Relaxed point defects in ZnMgSiO4 (Imma)

Each is one defect in a periodic cell, named by the atoms that it adds and removes. Nearby atoms may have rearranged, and its site needn't be the most stable one. Unless it was free, the lattice is the bulk crystal's, which may come from another functional.

One interstitial H atom (HMg4O16Si4Zn4, net moment 0.9 μB), relaxed in r2SCAN with the lattice free:
29
Lattice="-0.0011 5.7456 0.1146 5.864 -0.0001 -0.0007 0.0017 -0.1636 -8.2354" pbc="T T T"
Zn 0.035 -0.119 -8.191
O 1.602 1.291 -8.163
O 4.33 1.291 -8.164
Zn 0.033 2.727 -8.135
O 1.577 4.22 -8.067
O 4.353 4.22 -8.068
Si 2.966 1.275 -7.205
O 2.966 2.668 -6.281
O 2.967 -0.061 -6.212
O 0.035 -0.075 -6.129
O 0.034 2.673 -6.04
Mg 1.482 4.202 -6.001
Mg 4.449 4.203 -6.003
Si 0.035 1.262 -5.147
Zn 2.97 2.385 -4.374
O 1.346 1.219 -4.152
O 4.59 1.217 -4.153
O 1.361 4.235 -3.919
O 4.568 4.234 -3.921
Zn 2.965 5.464 -3.87
Si 0.032 4.273 -2.943
H 2.96 3.221 -2.635
Mg 1.475 1.4 -2.06
Mg 4.453 1.4 -2.059
O 0.032 2.884 -1.997
O 2.964 -0.036 -1.899
O 0.031 5.623 -1.949
O 2.963 3.046 -1.628
Si 2.963 4.451 -0.709
